Relaxed structures: Ni(111) on Al2SiO5(101) (andalusite structure)

The metal film is strained to fit the substrate, and the learned potential PET-MAD placed it. DFT then relaxed the substrate's upper half and the film's two nearest planes, with the rest of the film rigid.

The substrate's slab alone (16 Al, 40 O and 8 Si atoms), relaxed in r2SCAN+rVV10:
64
Lattice="0 7.8791 0 -9.5476 0 0 0 0 27.4493" pbc="T T F"
O -7.305 1.103 5.501
O -2.531 2.836 5.5
O -4.543 0.967 5.743
O -9.317 2.972 5.743
Al -6.015 0.348 6.413
Si -3.377 1.837 6.405
Si -8.151 2.102 6.405
Al -1.241 3.59 6.412
O -2.306 0.673 6.986
O -7.08 3.266 6.986
O -2.129 5.022 7.153
O -6.903 6.795 7.153
Al -7.286 5.05 7.293
Al -2.513 6.768 7.293
O -8.707 1.139 7.701
O -3.933 2.8 7.701
O -8.966 5.073 7.666
O -4.192 6.745 7.666
O -6.07 1.129 8.038
O -1.296 2.809 8.037
Al -0.879 1.085 8.238
Al -5.653 2.854 8.237
O -5.854 4.717 8.269
O -1.081 7.101 8.269
Al -7.319 0.048 8.715
Al -2.545 3.891 8.715
Si -4.902 5.906 8.825
Si -0.128 5.912 8.825
O -3.765 5.032 9.601
O -8.539 6.787 9.601
O -1.005 4.984 9.797
O -5.779 6.835 9.797
O -0.839 1.034 10.058
O -5.613 2.905 10.058
O -7.657 1.057 10.276
O -2.884 2.881 10.275
Si -6.51 1.969 11.016
Si -1.737 1.969 11.016
Al -4.069 4.01 11.166
Al -8.842 7.807 11.167
O -5.556 0.79 11.596
O -0.783 3.148 11.596
Al -0.968 5.017 11.636
Al -5.742 6.8 11.636
O -5.322 5.077 11.841
O -0.548 6.739 11.84
O -2.454 1.123 12.16
O -7.228 2.814 12.16
O -2.687 5.092 12.177
O -7.461 6.725 12.177
Al -4.121 1.123 12.566
Al -8.896 2.815 12.566
O -9.267 1.071 12.727
O -4.493 2.867 12.727
O -9.099 4.597 12.885
O -4.325 7.22 12.885
Al -5.369 4.298 13.468
Si -8.019 5.753 13.466
Si -3.245 6.063 13.467
Al -0.595 7.519 13.468
O -6.858 4.879 14.127
O -2.083 6.937 14.127
O -4.089 5.066 14.378
O -8.862 6.75 14.377

The strained film alone (64 Ni atoms), relaxed in r2SCAN+rVV10:
64
Lattice="0 7.8791 0 -9.5476 0 0 0 0 27.4493" pbc="T T F"
Ni -8.929 1.535 16.514
Ni -6.542 1.535 16.514
Ni -4.155 1.535 16.514
Ni -1.768 1.535 16.514
Ni -7.735 3.505 16.514
Ni -5.348 3.505 16.514
Ni -2.962 3.505 16.514
Ni -0.575 3.505 16.514
Ni -8.929 5.474 16.514
Ni -6.542 5.474 16.514
Ni -4.155 5.474 16.514
Ni -1.768 5.474 16.514
Ni -7.735 7.444 16.514
Ni -5.348 7.444 16.514
Ni -2.962 7.444 16.514
Ni -0.575 7.444 16.514
Ni -7.736 0.945 18.56
Ni -5.349 0.945 18.56
Ni -2.962 0.945 18.56
Ni -0.575 0.945 18.56
Ni -8.929 2.915 18.56
Ni -6.542 2.915 18.56
Ni -4.155 2.915 18.56
Ni -1.768 2.915 18.56
Ni -7.736 4.885 18.56
Ni -5.349 4.885 18.56
Ni -2.962 4.885 18.56
Ni -0.575 4.885 18.56
Ni -8.929 6.854 18.56
Ni -6.542 6.854 18.56
Ni -4.155 6.854 18.56
Ni -1.768 6.854 18.56
Ni -8.928 0.344 20.607
Ni -6.541 0.344 20.607
Ni -4.154 0.344 20.607
Ni -1.767 0.344 20.607
Ni -7.734 2.314 20.607
Ni -5.347 2.314 20.607
Ni -2.96 2.314 20.607
Ni -0.573 2.314 20.607
Ni -8.928 4.283 20.607
Ni -6.541 4.283 20.607
Ni -4.154 4.283 20.607
Ni -1.767 4.283 20.607
Ni -7.734 6.253 20.607
Ni -5.347 6.253 20.607
Ni -2.96 6.253 20.607
Ni -0.573 6.253 20.607
Ni -8.928 1.657 22.608
Ni -6.541 1.657 22.608
Ni -4.154 1.657 22.608
Ni -1.767 1.657 22.608
Ni -7.734 3.627 22.608
Ni -5.347 3.627 22.608
Ni -2.961 3.627 22.608
Ni -0.574 3.627 22.608
Ni -8.928 5.596 22.608
Ni -6.541 5.596 22.608
Ni -4.154 5.596 22.608
Ni -1.767 5.596 22.608
Ni -7.734 7.566 22.608
Ni -5.347 7.566 22.608
Ni -2.961 7.566 22.608
Ni -0.574 7.566 22.608
